Relaxed surfaces of BaNd2Ir2H12Te (P-3m1)

Miller indices refer to the conventional cell with roughly a = 4.8 Å, c = 11.8 Å. A slab's termination, or an adsorbate's site, needn't be the most stable one. Unless it was free, the lattice is the bulk crystal's, which may come from another functional.

A (10-12) slab (4 Ba, 48 H, 8 Ir, 8 Nd and 4 Te atoms), relaxed in r2SCAN:
72
Lattice="4.7525 0 0 0 14.4157 0 0 0 28.5015" pbc="T T F"
H 1.249 6.653 7.828
H 3.504 6.653 7.828
H 1.259 13.007 8.167
H 3.493 13.007 8.167
H 2.376 8.54 8.275
H 2.376 11.109 8.438
Ir 2.376 7.034 8.977
Ba 0 9.741 9.019
Te 2.376 2.422 9.323
Ir 2.376 12.525 9.298
Nd 0 5.226 9.408
Nd 0 0.06 9.58
H 2.376 5.501 9.622
H 1.158 7.494 10.032
H 3.594 7.494 10.032
H 2.376 13.97 10.137
H 1.13 11.968 10.243
H 3.622 11.968 10.243
H 1.205 4.36 11.334
H 3.547 4.36 11.334
H 1.177 9.755 11.554
H 3.575 9.755 11.554
H 0 6.249 11.817
H 0 11.649 12.224
Nd 2.376 11.99 12.337
Ir 0 4.705 12.421
Ba 2.376 7.401 12.49
Te 0 0.11 12.68
Nd 2.376 2.771 12.693
Ir 0 10.062 12.689
H 0 3.181 13.076
H 0 8.48 13.173
H 1.187 5.093 13.51
H 3.565 5.093 13.51
H 1.214 10.325 13.787
H 3.538 10.325 13.787
H 1.162 2.056 14.714
H 3.59 2.056 14.714
H 1.189 7.287 14.992
H 3.564 7.287 14.992
H 2.376 3.9 15.328
H 2.376 9.199 15.426
Ir 2.376 2.319 15.812
Nd 0 9.609 15.808
Te 2.376 12.27 15.821
Ba 0 4.98 16.012
Ir 2.376 7.676 16.08
Nd 0 0.39 16.165
H 2.376 0.731 16.277
H 2.376 6.131 16.685
H 1.199 2.625 16.948
H 3.553 2.625 16.948
H 1.171 8.02 17.167
H 3.581 8.02 17.167
H 1.246 0.413 18.259
H 3.506 0.413 18.259
H 0 12.826 18.365
H 1.218 4.886 18.469
H 3.534 4.886 18.469
H 0 6.879 18.88
Nd 2.376 12.32 18.921
Nd 2.376 7.155 19.093
Te 0 9.959 19.178
Ir 0 14.271 19.204
Ba 2.376 2.64 19.482
Ir 0 5.347 19.524
H 0 1.271 20.063
H 0 3.841 20.226
H 1.117 13.789 20.335
H 3.635 13.789 20.335
H 1.128 5.727 20.674
H 3.625 5.727 20.674

A (10-11) slab (6 Ba, 72 H, 12 Ir, 12 Nd and 6 Te atoms), relaxed in r2SCAN:
108
Lattice="9.5049 0 0 2.3762 12.5297 0 0 0 27.4621" pbc="T T F"
H 3.634 1.645 7.864
H 5.862 1.647 7.855
H 1.105 0.586 8.247
H 8.388 0.584 8.246
Te 9.505 5.319 8.203
H 9.504 2.487 8.374
H 7.13 12.502 8.834
Nd 7.362 3.17 9.033
Ir 4.752 1.598 9.087
Nd 2.138 3.174 9.054
H 4.75 3.296 9.193
Ir 9.499 1.128 9.327
H 3.519 8.015 9.314
H 5.977 8.036 9.324
H 8.225 8.089 9.286
H 10.781 8.084 9.277
H 2.398 9.961 9.37
H 7.112 9.979 9.404
Ba 4.788 11.166 9.761
Ba 9.467 11.159 9.778
H 2.372 12.197 10.082
H 3.536 1.379 10.217
H 5.975 1.38 10.212
H 1.227 1.515 10.39
H 8.259 1.512 10.387
Ir 2.386 8.636 10.354
Ir 7.117 8.634 10.369
Nd 9.516 6.919 11.023
H 7.137 7.224 11.249
Nd 4.739 7.079 11.269
H 2.362 7.249 11.28
H 3.6 9.287 11.329
H 8.343 9.254 11.323
H 10.672 9.293 11.291
H 5.907 9.263 11.362
Te 2.415 4.201 11.935
Te 7.079 4.224 11.911
H 2.379 1.258 12.227
H 3.587 11.797 12.171
H 5.961 11.839 12.151
H 8.297 11.907 12.16
H 10.676 11.873 12.188
Nd 4.763 1.733 12.327
H 7.119 1.37 12.376
Nd 9.488 1.649 12.464
H 8.338 6.699 13.223
Ir 4.77 12.421 13.15
Ir 9.485 12.458 13.195
H 3.515 6.647 13.35
H 5.951 6.698 13.317
H 10.73 6.669 13.26
H 4.725 8.619 13.397
H 9.529 8.605 13.417
Ba 2.34 9.825 13.722
Ba 7.165 9.826 13.74
H 9.481 11.047 14.045
H 1.177 0.424 14.145
H 3.614 0.475 14.112
H 4.78 11.033 14.065
H 8.296 0.423 14.239
H 5.904 0.453 14.202
Ir 4.735 7.23 14.312
Ir 9.525 7.194 14.267
Nd 7.145 5.473 14.998
Nd 2.366 5.389 15.135
H 9.515 5.751 15.086
H 4.75 5.864 15.235
H 10.712 7.745 15.302
H 3.544 7.813 15.311
H 8.334 7.779 15.274
H 5.918 7.855 15.291
Te 4.714 2.921 15.527
Te 9.555 2.898 15.551
H 3.598 10.389 16.1
H 5.905 10.364 16.133
H 10.667 10.398 16.139
Nd 2.39 0.043 16.194
H 8.338 10.359 16.171
H 2.368 12.428 16.213
H 7.143 12.403 16.182
Nd 7.117 0.203 16.439
H 5.901 5.606 17.073
H 8.375 5.61 17.075
Ir 2.388 11.018 17.093
Ir 7.119 11.015 17.108
H 3.593 5.743 17.245
H 1.154 5.742 17.25
H 7.133 7.455 17.38
Ba 4.717 8.486 17.702
Ba 9.543 8.492 17.684
Ir 7.135 5.993 18.135
H 2.393 9.673 18.058
H 7.107 9.691 18.092
H 3.528 11.616 18.138
H 5.986 11.636 18.148
H 8.229 11.567 18.185
H 10.785 11.563 18.176
H 2.378 3.826 18.269
Nd 4.991 3.947 18.408
Nd 9.271 3.952 18.429
Ir 2.377 5.524 18.375
H 2.375 7.149 18.629
H 7.13 4.635 19.088
H 6.024 6.536 19.215
H 8.246 6.538 19.216
Te 7.129 1.803 19.259
H 1.267 5.475 19.607
H 3.495 5.477 19.598

A (10-13) slab (4 Ba, 48 H, 8 Ir, 8 Nd and 4 Te atoms), relaxed in r2SCAN with the first 27 atoms held:
72
Lattice="4.7525 0 0 2.3762 17.1029 0 0 0 28.0537" pbc="T T F"
Ir 4.752 2.624 11.88
H 4.752 0.995 12.195
H 1.183 7.656 12.178
H 3.57 7.656 12.178
Ba 2.376 5.218 12.603
H 1.183 2.779 13.028
H 3.57 2.779 13.028
H 4.752 9.44 13.011
Ir 4.752 7.811 13.326
Nd 2.376 9.802 13.42
H 4.752 6.177 13.595
H 3.545 16.637 13.596
H 5.96 16.637 13.596
Te 4.752 12.283 14.027
H 2.376 1.286 14.458
H 1.208 7.93 14.458
H 3.545 7.93 14.458
Nd 2.376 14.765 14.633
Ir 4.752 16.756 14.728
H 1.193 4.685 15.026
H 3.559 4.685 15.026
H 4.752 15.127 15.043
Ba 4.752 2.246 15.451
H 2.376 6.469 15.858
H 3.57 16.91 15.876
H 5.935 16.91 15.876
Ir 2.376 4.84 16.174
H 1.247 5.457 7.932
H 3.506 5.457 7.932
Te 2.376 1.244 8.46
H 2.376 7.27 8.688
Nd 4.752 3.589 8.991
Ir 2.376 5.653 9.133
H 3.505 10.695 9.325
H 6 10.695 9.325
H 2.376 4.044 9.496
Ba 4.752 8.06 9.53
H 2.376 12.43 10.183
H 1.175 5.863 10.274
H 3.577 5.863 10.274
Ir 2.376 10.805 10.517
H 1.186 2.52 10.735
H 3.567 2.52 10.735
H 2.376 9.154 10.69
Nd 4.752 12.714 10.816
Te 2.376 14.981 11.376
Nd 2.376 0.677 11.501
H 4.752 4.259 11.628
H 3.617 10.817 11.643
H 5.887 10.817 11.643
Nd 4.752 6.889 16.105
H 2.376 3.18 16.419
H 2.376 12.157 16.718
H 3.607 14.142 16.721
H 5.898 14.142 16.721
Te 2.376 9.246 16.987
Nd 4.752 11.728 17.053
H 1.174 5.015 17.344
H 3.578 5.015 17.344
Ir 2.376 13.527 17.658
H 1.189 1.547 17.908
H 3.563 1.547 17.908
Ba 4.752 16.114 18.186
H 2.376 14.874 18.627
H 3.501 12.94 18.731
H 6.004 12.94 18.731
Nd 2.376 3.357 18.805
Ir 4.752 1.721 19.097
H 4.752 3.422 19.059
H 4.752 0.097 19.287
H 1.128 1.712 20.294
H 3.625 1.712 20.294
